Relaxed structures: Cmce LaOS(110) on P63/mmc LiO(10-10)

1 cell of LaOS(110) on 2 of LiO(10-10), with [001] along [1-210]; the film is strained by +4.7% and +4.6% in the plane and −4.4% along its normal. The learned potential PET-MAD placed the film on the substrate, for up to three pairs of terminations. DFT then relaxed up to 6 Å on each side of the interface, with the rest of the substrate held and the rest of the film rigid, and the same atoms of each slab alone.

The interface (14 La, 48 Li, 62 O and 14 S atoms), relaxed in r2SCAN+rVV10:
138
Lattice="6.2009 0 0 0 7.5624 0 0 0 48" pbc="T T F"
Li 1.56 5.667 6.763
Li 4.661 5.667 6.763
O 0.01 4.896 7.484
O 3.11 4.896 7.484
O 0.01 6.44 7.478
O 3.111 6.44 7.478
Li 1.549 0.038 8.45
Li 4.649 0.038 8.45
Li 1.544 3.739 8.456
Li 4.645 3.739 8.456
O 0.001 1.125 9.2
O 3.101 1.125 9.2
O 0 2.65 9.198
O 3.1 2.65 9.198
Li 0.003 5.669 9.268
Li 3.103 5.669 9.268
Li 1.551 1.89 10.097
Li 4.652 1.89 10.097
O 1.553 4.907 10.141
O 4.653 4.907 10.141
O 1.552 6.433 10.138
O 4.653 6.433 10.138
Li 0.001 0.026 11.022
Li 3.101 0.026 11.022
Li 3.098 3.757 11.027
Li 6.198 3.757 11.027
O 1.55 1.121 11.911
O 4.651 1.121 11.911
O 1.55 2.66 11.911
O 4.651 2.66 11.911
Li 1.55 5.672 11.911
Li 4.651 5.672 11.911
Li 0 1.891 12.806
Li 3.1 1.891 12.806
O 0 4.902 12.806
O 3.1 4.902 12.806
O 0 6.441 12.806
O 3.1 6.441 12.806
Li 1.55 0 13.701
Li 4.651 0 13.701
Li 1.55 3.781 13.701
Li 4.651 3.781 13.701
O 0 1.121 14.596
O 3.1 1.121 14.596
O 0 2.66 14.596
O 3.1 2.66 14.596
Li 0 5.672 14.596
Li 3.1 5.672 14.596
Li 1.55 1.891 15.491
Li 4.651 1.891 15.491
O 1.55 4.902 15.491
O 4.651 4.902 15.491
O 1.55 6.441 15.491
O 4.651 6.441 15.491
Li 0 0 16.386
Li 3.1 0 16.386
Li 0 3.781 16.386
Li 3.1 3.781 16.386
O 1.55 1.121 17.281
O 4.651 1.121 17.281
O 1.55 2.66 17.281
O 4.651 2.66 17.281
Li 1.55 5.672 17.281
Li 4.651 5.672 17.281
Li 3.11 1.886 18.155
Li 6.19 1.884 18.156
O 0.018 4.913 18.215
O 3.079 4.918 18.215
O 0.013 6.438 18.199
O 3.093 6.443 18.2
Li 1.547 3.703 19.011
Li 1.555 0.056 19.074
Li 4.641 3.859 19.066
Li 4.653 7.511 19.088
O 3.061 1.152 19.943
O 0.025 2.667 19.887
O 3.058 2.681 19.889
O 0.033 1.143 19.957
Li 0.062 5.737 20.065
Li 3.051 5.749 20.06
Li 4.629 1.883 20.716
O 4.647 4.968 20.835
Li 1.563 1.873 20.91
O 4.671 6.48 20.851
O 1.561 6.505 21.059
O 1.53 5.003 21.286
Li 6.092 3.779 21.511
Li 3.179 3.826 21.557
Li 6.146 0.041 21.757
Li 3.239 7.449 21.88
O 4.622 2.792 22.381
O 4.64 1.267 22.496
O 1.478 2.785 22.584
O 1.484 1.304 22.916
Li 3.249 2.003 23.491
Li 5.968 2.079 23.471
S 3.502 6.654 24.344
La 1.44 4.447 24.415
O 2.883 2.857 25.146
O 0.024 2.811 25.175
S 5.295 6.302 25.414
La 1.456 1.045 25.86
La 4.542 3.129 26.779
S 2.063 5.667 27.021
O 3.01 1.416 27.614
O 6.078 1.375 27.657
S 0.623 4.795 28.301
La 4.548 7.242 28.419
La 1.434 1.807 29.428
S 3.78 4.273 29.594
O 2.968 0.103 30.213
O 6.081 0.056 30.238
S 5.268 3.459 30.847
La 1.417 5.921 31.018
La 4.517 0.536 32.012
S 2.171 2.998 32.184
O 6.069 6.345 32.822
O 2.98 6.4 32.798
S 0.678 2.192 33.432
La 4.535 4.65 33.603
La 1.434 6.828 34.596
S 3.78 1.732 34.762
O 2.968 5.124 35.381
O 6.081 5.077 35.406
S 5.268 0.918 36.015
La 1.417 3.379 36.185
La 4.504 5.491 37.184
S 2.269 0.368 37.31
O 2.972 3.797 37.952
O 6.068 3.765 38.008
S 0.761 7.027 38.486
La 4.528 2.051 38.842
La 1.412 4.093 39.76
S 3.949 6.5 40.062
O 0.051 2.232 40.406
O 2.826 2.326 40.399
La 1.452 0.687 40.932
S 5.563 5.989 41.343

The strained slab of Cmce LaOS(110) alone (14 La, 14 O and 14 S atoms), relaxed in r2SCAN+rVV10:
42
Lattice="6.2009 0 0 0 7.5624 0 0 0 30.24" pbc="T T F"
S 3.471 6.771 6.545
La 1.377 4.526 6.951
O 0.009 2.876 7.5
O 2.779 2.979 7.513
S 5.105 6.308 7.82
La 1.43 1.126 8.171
La 4.511 3.167 9.068
S 2.071 5.76 9.429
O 2.977 1.462 9.924
O 6.072 1.422 9.973
S 0.572 4.86 10.599
La 4.534 7.29 10.742
La 1.422 1.844 11.747
S 3.768 4.31 11.913
O 2.955 0.14 12.532
O 6.069 0.093 12.557
S 5.256 3.496 13.166
La 1.405 5.958 13.337
La 4.505 0.573 14.331
S 2.159 3.035 14.502
O 2.968 6.437 15.117
O 6.057 6.382 15.141
S 0.665 2.229 15.75
La 4.522 4.687 15.922
La 1.422 6.865 16.914
S 3.768 1.769 17.081
O 6.069 5.114 17.725
O 2.955 5.16 17.7
S 5.256 0.954 18.334
La 1.405 3.416 18.504
La 4.492 5.528 19.503
S 2.257 0.405 19.628
O 2.96 3.834 20.27
O 6.055 3.802 20.327
S 0.749 7.064 20.805
La 4.515 2.088 21.161
La 1.4 4.13 22.079
S 3.936 6.537 22.38
O 0.039 2.268 22.725
O 2.814 2.363 22.718
La 1.44 0.724 23.251
S 5.551 6.026 23.661
